Relaxed surfaces of SrAc2Bi9 (P4/mmm)

Miller indices refer to the conventional cell with roughly a = 5.0 Å, c = 15.7 Å. A slab's termination, or an adsorbate's site, needn't be the most stable one. Unless it was free, the lattice is the bulk crystal's, which may come from another functional.

A (113) slab with Bi25Sr3 beyond the crystal's formula (4 Ac, 43 Bi and 5 Sr atoms), relaxed in r2SCAN+rVV10:
52
Lattice="7.1117 0 0 3.5559 18.6205 0 0 0 27.5094" pbc="T T F"
Bi 5.532 11.145 7.84
Bi 8.524 11.18 7.767
Bi 7.087 14.012 8.021
Bi 7.371 2.356 8.08
Bi 5.355 4.594 8.079
Sr 3.529 14.117 8.069
Bi 9.146 17.326 8.089
Bi 5.135 17.267 8.171
Bi 1.184 5.272 8.291
Bi 5.101 9.56 10.458
Bi 1.916 9.672 10.459
Bi 3.576 0.549 10.742
Bi 8.905 15.654 10.659
Bi 5.207 15.64 10.764
Bi 1.871 3.416 10.859
Ac 7.104 0.253 10.992
Bi 5.09 3.491 10.955
Bi 7.005 6.497 10.993
Bi 3.44 12.433 11.023
Sr 6.98 12.552 11.066
Bi 1.759 7.393 13.348
Bi 5.259 7.441 13.608
Ac 7.124 16.704 13.575
Bi 3.55 4.581 13.694
Bi 1.778 1.162 13.755
Bi 5.334 1.162 13.755
Sr 3.556 10.472 13.755
Bi 7.112 10.472 13.755
Bi 3.562 16.363 13.815
Ac 7.1 4.24 13.934
Bi 8.964 13.503 13.902
Bi 5.353 13.551 14.162
Sr 7.244 8.392 16.443
Ac 3.563 2.071 16.518
Bi 3.672 8.511 16.486
Bi 7.218 14.447 16.516
Bi 9.133 17.453 16.555
Bi 1.905 5.304 16.745
Bi 5.241 17.528 16.65
Bi 7.092 1.774 16.767
Bi 5.318 5.29 16.851
Bi 5.195 11.272 17.05
Bi 9.123 11.384 17.051
Bi 5.928 15.672 19.218
Bi 1.977 3.677 19.338
Bi 5.077 3.618 19.42
Sr 3.583 6.827 19.44
Bi 8.868 16.35 19.431
Bi 6.853 18.588 19.43
Bi 7.136 6.932 19.488
Bi 5.699 9.764 19.743
Bi 8.691 9.799 19.669

A (113) slab with Bi16 beyond the crystal's formula (6 Ac, 43 Bi and 3 Sr atoms), relaxed in r2SCAN+rVV10:
52
Lattice="7.1117 0 0 3.5559 18.6205 0 0 0 27.5094" pbc="T T F"
Bi 1.948 0.907 7.921
Bi 5.118 0.898 7.899
Bi 3.541 17.179 7.898
Bi 1.915 7.344 8.202
Bi 5.197 7.331 8.199
Bi 7.088 9.919 8.19
Bi 5.586 13.059 8.192
Bi 8.649 13.058 8.206
Bi 1.757 5.349 10.622
Bi 5.374 5.345 10.63
Bi 7.113 14.705 10.562
Bi 5.422 17.75 10.574
Bi 8.794 17.747 10.56
Bi 3.557 8.467 10.72
Sr 3.556 14.721 10.692
Bi 7.122 2.369 10.833
Bi 5.256 11.446 10.828
Bi 8.993 11.447 10.845
Ac 3.565 2.276 10.853
Ac 7.117 8.311 11.232
Bi 3.544 0.14 13.521
Bi 5.289 15.605 13.504
Bi 8.918 15.607 13.499
Ac 7.1 0.093 13.72
Bi 1.778 3.199 13.755
Bi 5.334 3.199 13.755
Ac 3.568 6.305 13.789
Bi 3.556 12.509 13.755
Sr 7.112 12.509 13.755
Bi 7.124 6.257 13.988
Bi 1.823 9.413 14.005
Bi 5.306 9.411 14.011
Ac 7.106 16.708 16.278
Bi 3.545 4.029 16.676
Ac 7.103 4.122 16.656
Bi 5.23 13.571 16.664
Bi 8.968 13.572 16.682
Sr 3.556 10.297 16.817
Bi 3.555 16.551 16.789
Bi 1.799 1.049 16.887
Bi 5.293 1.052 16.88
Bi 1.689 7.268 16.935
Bi 5.43 7.271 16.95
Bi 7.11 10.314 16.948
Bi 5.575 11.96 19.304
Bi 8.638 11.959 19.318
Bi 7.135 15.099 19.319
Bi 5.197 17.675 19.308
Bi 9.027 17.688 19.311
Bi 1.608 5.491 19.589
Bi 5.55 5.499 19.61
Bi 3.571 7.839 19.612

A (113) slab with Bi18Sr6 beyond the crystal's formula (4 Ac, 36 Bi and 8 Sr atoms), relaxed in r2SCAN+rVV10:
48
Lattice="7.1117 0 0 3.5559 18.6205 0 0 0 24.5949" pbc="T T F"
Bi 7.271 1.931 7.894
Sr 3.712 2.076 7.945
Bi 2.081 5.211 7.893
Bi 3.837 8.18 7.91
Bi 7.28 14.36 7.937
Bi 9.154 17.656 7.905
Bi 5.304 5.317 7.988
Sr 7.377 8.279 7.978
Bi 5.605 11.431 7.955
Sr 3.716 14.498 7.965
Bi 5.284 17.715 7.981
Bi 8.875 11.523 8.053
Bi 5.391 9.401 10.639
Bi 1.836 3.186 10.659
Bi 8.944 15.562 10.663
Bi 3.548 0.164 10.78
Bi 5.283 3.206 10.765
Bi 7.063 6.397 10.814
Bi 3.514 12.561 10.805
Bi 5.293 15.596 10.782
Bi 8.82 9.456 10.861
Ac 7.099 0.126 11.021
Ac 3.501 6.331 11.023
Sr 7.056 12.549 11.033
Ac 7.124 4.235 13.574
Sr 3.612 10.432 13.562
Ac 7.167 16.65 13.572
Bi 8.959 13.525 13.734
Bi 1.829 1.155 13.83
Bi 3.564 4.196 13.815
Bi 5.375 7.385 13.812
Bi 7.154 10.42 13.789
Bi 3.605 16.584 13.781
Bi 5.276 1.175 13.936
Bi 1.723 7.42 13.932
Bi 5.277 13.58 13.956
Bi 8.905 11.458 16.541
Bi 5.383 5.266 16.614
Sr 6.952 8.483 16.63
Bi 5.062 11.55 16.64
Sr 3.291 14.702 16.617
Bi 5.363 17.664 16.607
Sr 3.399 2.285 16.65
Bi 6.952 2.43 16.701
Bi 1.514 5.325 16.689
Bi 3.387 8.621 16.658
Bi 6.831 14.801 16.685
Bi 8.586 17.771 16.702

A (113) slab with Bi9Sr3 beyond the crystal's formula (6 Ac, 36 Bi and 6 Sr atoms), relaxed in r2SCAN+rVV10:
48
Lattice="7.1117 0 0 3.5559 18.6205 0 0 0 24.5949" pbc="T T F"
Bi 2.023 5.22 7.848
Bi 7.067 2.007 7.854
Bi 3.824 8.197 7.892
Sr 7.364 8.257 7.946
Bi 7.243 14.414 7.949
Bi 5.316 17.588 7.934
Bi 9.088 17.664 7.9
Bi 5.283 5.298 7.954
Bi 5.586 11.441 7.972
Bi 8.825 11.515 8.042
Sr 3.676 14.518 7.957
Ac 3.522 2.045 8.125
Bi 5.378 9.402 10.62
Bi 8.962 15.561 10.699
Bi 1.777 3.236 10.792
Bi 5.285 3.194 10.796
Bi 7.029 6.415 10.816
Bi 8.782 9.461 10.845
Bi 3.526 12.554 10.782
Bi 5.325 15.594 10.768
Bi 3.62 0.079 10.863
Ac 0.057 0.106 10.963
Ac 3.465 6.353 10.972
Sr 7.068 12.551 11.04
Ac 7.055 4.255 13.632
Sr 3.6 10.43 13.555
Ac 7.202 16.628 13.623
Bi 3.492 4.282 13.732
Bi 5.335 1.125 13.803
Bi 1.827 1.166 13.799
Bi 5.343 7.387 13.827
Bi 7.142 10.427 13.813
Bi 8.997 13.52 13.75
Bi 3.639 16.566 13.779
Bi 1.706 7.42 13.896
Bi 5.29 13.579 13.975
Ac 3.59 2.315 16.47
Sr 6.992 8.463 16.638
Bi 3.424 8.567 16.646
Bi 5.081 11.54 16.623
Bi 8.955 11.467 16.553
Sr 3.303 14.725 16.649
Bi 5.385 17.683 16.641
Bi 7.157 2.353 16.741
Bi 1.579 5.317 16.695
Bi 5.352 5.393 16.661
Bi 6.843 14.784 16.703
Bi 8.645 17.761 16.747

A (113) slab (8 Ac, 36 Bi and 4 Sr atoms), relaxed in r2SCAN+rVV10:
48
Lattice="7.1117 0 0 3.5559 18.6205 0 0 0 24.5949" pbc="T T F"
Bi 7.108 2.014 7.833
Bi 1.909 5.247 7.872
Bi 5.199 5.26 7.891
Bi 3.57 8.278 7.88
Sr 3.565 14.533 7.933
Bi 5.225 17.677 7.89
Bi 9.001 17.671 7.895
Bi 5.457 11.477 7.988
Bi 8.812 11.467 8.003
Bi 7.119 14.454 7.953
Ac 3.553 2.119 8.107
Ac 7.123 8.254 8.135
Bi 5.302 15.556 10.732
Bi 8.913 15.563 10.709
Bi 3.57 0.092 10.834
Bi 1.773 3.235 10.775
Bi 5.292 3.207 10.815
Bi 8.834 9.445 10.839
Bi 5.368 9.452 10.805
Bi 3.553 12.562 10.753
Ac 7.123 0.113 10.936
Bi 7.098 6.382 10.934
Ac 3.541 6.349 10.957
Sr 7.108 12.522 11.013
Sr 3.559 10.46 13.582
Ac 7.126 16.633 13.638
Ac 7.101 4.248 13.659
Bi 3.569 16.6 13.661
Bi 5.339 1.126 13.82
Bi 1.819 1.153 13.78
Bi 3.541 4.269 13.761
Bi 7.115 10.419 13.842
Bi 5.299 13.529 13.79
Bi 8.946 13.536 13.756
Bi 1.754 7.418 13.886
Bi 5.365 7.425 13.863
Ac 3.559 2.241 16.488
Ac 3.545 14.727 16.46
Bi 3.549 8.527 16.642
Bi 5.211 11.504 16.606
Bi 8.967 11.514 16.592
Bi 1.666 5.31 16.7
Bi 5.443 5.304 16.705
Sr 7.103 8.448 16.662
Bi 7.097 14.703 16.715
Bi 5.469 17.721 16.704
Bi 8.758 17.734 16.723
Bi 7.115 2.347 16.762

A (113) slab with Ac2Bi10 beyond the crystal's formula (8 Ac, 37 Bi and 3 Sr atoms), relaxed in r2SCAN+rVV10:
48
Lattice="7.1117 0 0 3.5559 18.6205 0 0 0 27.5094" pbc="T T F"
Bi 7.126 1.313 7.691
Bi 2.038 4.659 7.898
Bi 5.109 4.659 7.898
Bi 5.074 17.065 7.913
Bi 9.173 17.069 7.907
Ac 3.57 1.459 8.227
Bi 1.836 3.211 10.609
Bi 5.308 3.216 10.611
Bi 7.119 6.639 10.646
Ac 3.567 6.304 10.814
Bi 5.285 15.586 10.756
Bi 8.944 15.586 10.757
Ac 7.119 0.101 10.945
Bi 5.334 9.453 10.872
Bi 8.904 9.457 10.874
Bi 3.552 12.678 10.897
Sr 7.107 12.538 11.054
Bi 7.119 18.4 11.156
Ac 7.13 4.305 13.431
Bi 1.796 7.432 13.643
Bi 3.578 4.303 13.698
Bi 5.319 7.421 13.653
Bi 1.778 1.162 13.755
Bi 5.334 1.162 13.755
Sr 3.556 10.472 13.755
Bi 7.112 10.472 13.755
Bi 3.534 16.641 13.811
Bi 5.316 13.512 13.867
Bi 8.904 13.523 13.857
Ac 7.093 16.639 14.078
Bi 7.105 2.544 16.353
Sr 7.116 8.406 16.455
Ac 3.548 2.223 16.564
Bi 3.559 8.266 16.612
Bi 5.32 11.487 16.635
Bi 8.889 11.491 16.638
Ac 3.545 14.64 16.695
Bi 1.826 5.358 16.754
Bi 5.28 5.358 16.752
Bi 7.104 14.305 16.863
Bi 5.276 17.733 16.901
Bi 8.915 17.727 16.899
Ac 7.097 0.865 19.283
Bi 2.038 3.879 19.597
Bi 5.05 3.875 19.602
Bi 5.074 16.285 19.612
Bi 9.115 16.285 19.612
Bi 3.541 1.01 19.819

A (113) slab with Ac2Bi10 beyond the crystal's formula (14 Ac, 64 Bi and 6 Sr atoms), relaxed in r2SCAN+rVV10:
84
Lattice="7.1117 0 0 0 37.2411 0 0 0 27.4654" pbc="T T F"
Bi 2.045 4.835 7.921
Bi 5.067 4.835 7.921
Bi 3.556 7.739 7.928
Bi 2.01 10.897 8.16
Bi 5.101 10.897 8.16
Ac 0 7.918 8.282
Bi 1.859 3.161 10.615
Bi 5.253 3.161 10.615
Bi 1.812 22.007 10.644
Bi 5.3 22.007 10.644
Sr 0 12.546 10.665
Bi 3.556 12.895 10.651
Bi 3.556 24.943 10.661
Bi 1.735 15.734 10.752
Bi 5.377 15.734 10.752
Bi 0 18.933 10.83
Bi 1.753 28.109 10.843
Bi 5.359 28.109 10.843
Bi 3.556 0.118 10.863
Bi 1.745 9.386 10.915
Bi 5.366 9.386 10.915
Bi 0 31.144 10.897
Bi 1.758 34.199 10.909
Bi 5.354 34.199 10.909
Bi 0 6.084 10.987
Ac 3.556 18.968 10.968
Ac 0 24.998 11.028
Sr 3.556 31.146 10.992
Ac 0 0.065 11.103
Ac 3.556 6.215 11.096
Bi 1.774 13.618 13.439
Bi 5.338 13.618 13.439
Bi 3.556 16.816 13.576
Ac 3.556 22.962 13.643
Ac 0 4.179 13.706
Bi 0 10.472 13.733
Sr 3.556 10.472 13.733
Bi 1.802 19.829 13.701
Bi 5.31 19.829 13.701
Bi 0 22.913 13.663
Bi 1.786 26.077 13.734
Bi 5.326 26.077 13.734
Sr 0 29.093 13.733
Bi 3.556 29.093 13.733
Bi 1.786 32.108 13.732
Bi 5.326 32.108 13.732
Bi 1.802 1.115 13.764
Bi 5.31 1.115 13.764
Ac 0 16.765 13.759
Ac 3.556 35.223 13.823
Bi 0 35.272 13.802
Bi 3.556 4.128 13.889
Bi 1.774 7.326 14.026
Bi 5.338 7.326 14.026
Ac 3.556 14.729 16.37
Ac 0 20.878 16.363
Ac 0 33.187 16.437
Ac 3.556 1.976 16.497
Bi 1.745 11.558 16.55
Bi 5.366 11.558 16.55
Bi 0 14.86 16.478
Sr 3.556 27.039 16.474
Bi 0 2.011 16.636
Bi 3.556 20.826 16.603
Bi 1.758 23.986 16.557
Bi 5.354 23.986 16.557
Bi 0 27.042 16.569
Bi 1.753 30.076 16.622
Bi 5.359 30.076 16.622
Bi 1.735 5.21 16.714
Bi 5.377 5.21 16.714
Bi 3.556 8.049 16.814
Sr 0 8.398 16.801
Bi 3.556 33.242 16.805
Bi 1.812 36.178 16.822
Bi 5.3 36.178 16.822
Bi 1.859 17.783 16.851
Bi 5.253 17.783 16.851
Ac 0 13.026 19.183
Bi 2.01 10.047 19.305
Bi 5.101 10.047 19.305
Bi 3.556 13.205 19.537
Bi 2.045 16.109 19.544
Bi 5.067 16.109 19.544

A (113) slab with Ac4Bi34 beyond the crystal's formula (6 Ac, 43 Bi and 1 Sr atoms), relaxed in r2SCAN+rVV10:
50
Lattice="7.1117 0 0 3.5559 18.6205 0 0 0 27.5094" pbc="T T F"
Bi 1.889 0.783 8.133
Bi 5.285 0.819 8.129
Bi 3.557 16.987 8.118
Bi 1.881 7.428 8.292
Bi 5.215 7.421 8.286
Bi 7.074 10.154 8.331
Bi 5.594 13.18 8.288
Bi 8.638 13.193 8.301
Bi 1.724 5.371 10.615
Bi 5.385 5.368 10.62
Bi 7.103 2.332 10.691
Bi 7.12 14.649 10.697
Bi 3.545 8.527 10.778
Bi 5.339 17.53 10.766
Bi 8.916 17.537 10.762
Ac 3.548 2.331 10.859
Bi 5.206 11.536 10.877
Bi 9.025 11.538 10.883
Ac 7.107 8.333 11.298
Bi 9.054 15.526 13.445
Bi 3.55 0.177 13.466
Bi 5.182 15.524 13.461
Ac 3.555 6.265 13.732
Ac 7.112 0.132 13.777
Bi 1.778 3.199 13.755
Bi 5.334 3.199 13.755
Bi 3.556 12.509 13.755
Sr 7.112 12.509 13.755
Bi 7.118 6.221 14.044
Bi 1.93 9.495 14.048
Bi 5.169 9.492 14.064
Ac 7.117 16.686 16.212
Bi 5.198 13.48 16.627
Bi 9.017 13.482 16.633
Ac 7.12 4.067 16.65
Bi 1.773 7.488 16.743
Bi 5.307 7.482 16.747
Bi 3.567 16.491 16.731
Bi 3.565 4.065 16.819
Bi 7.104 10.369 16.813
Bi 1.832 1.027 16.895
Bi 5.283 1.03 16.889
Bi 5.586 11.826 19.209
Bi 8.629 11.838 19.222
Bi 7.149 14.864 19.179
Bi 5.231 17.59 19.217
Bi 9.009 17.597 19.223
Bi 1.666 5.615 19.376
Bi 5.383 5.579 19.381
Bi 3.555 8.031 19.392
